Relaxed point defects in ThRh5As2 (Immm)

Each is one defect in a periodic cell, named by the atoms that it adds and removes. Nearby atoms may have rearranged, and its site needn't be the most stable one. Unless it was free, the lattice is the bulk crystal's, which may come from another functional.

One Th vacancy (As16Rh40Th7), relaxed in r2SCAN:
63
Lattice="-7.8798 6.9098 0 0 -6.9098 -9.7228 -15.7596 -13.8197 -19.4455" pbc="T T T"
Rh -19.707 -12.442 -25.694
Th -13.783 -17.275 -24.307
Rh -17.733 -13.82 -24.282
Rh -15.76 -15.212 -22.939
Rh -19.692 -12.442 -22.92
Rh -15.76 -12.427 -22.939
As -17.624 -13.82 -21.881
As -13.895 -13.82 -21.881
As -19.7 -10.365 -21.802
As -15.76 -10.368 -21.802
Rh -17.745 -11.689 -20.893
Rh -13.774 -11.689 -20.893
Rh -21.654 -9.04 -20.893
Rh -17.736 -8.95 -20.819
Th -11.899 -13.82 -19.446
Rh -15.76 -10.257 -19.446
Rh -9.856 -11.779 -18.072
Rh -17.736 -8.95 -18.072
Rh -13.783 -8.95 -18.072
Rh -13.774 -11.689 -17.998
As -15.76 -10.368 -17.089
As -11.82 -10.365 -17.089
As -17.752 -6.91 -16.928
As -13.767 -6.91 -16.928
Rh -15.76 -8.294 -15.973
Rh -11.812 -8.288 -15.971
Rh -15.76 -5.526 -15.973
Rh -11.812 -5.532 -15.971
Th -9.857 -10.365 -14.584
Th -5.903 -10.365 -14.584
Rh -13.787 -6.91 -14.559
Rh -9.853 -6.91 -14.609
Rh -11.827 -8.288 -13.198
Rh -7.88 -8.294 -13.196
Rh -11.827 -5.532 -13.198
Rh -7.88 -5.526 -13.196
As -9.873 -6.91 -12.241
As -5.887 -6.91 -12.241
As -11.82 -3.455 -12.079
As -7.88 -3.451 -12.079
Rh -9.865 -2.13 -11.17
Rh -9.856 -4.87 -11.096
Rh -5.903 -4.87 -11.096
Rh -13.783 -2.04 -11.096
Th -7.88 -6.91 -9.723
Th -3.861 -6.91 -9.723
Rh -7.88 -3.563 -9.723
Rh -11.82 -3.455 -9.723
Rh -5.903 -4.87 -8.349
Rh -1.985 -4.78 -8.275
Rh -9.865 -2.13 -8.275
Rh -5.894 -2.13 -8.275
As -7.88 -3.451 -7.366
As -3.94 -3.455 -7.366
As -9.745 0 -7.288
As -6.015 0 -7.288
Rh -7.88 -1.392 -6.229
Rh -3.947 -1.378 -6.248
Rh -7.88 1.392 -6.229
Th -1.977 -3.455 -4.861
Rh -5.907 0 -4.886
Rh -3.932 -1.378 -3.475
Rh -3.94 3.455 0
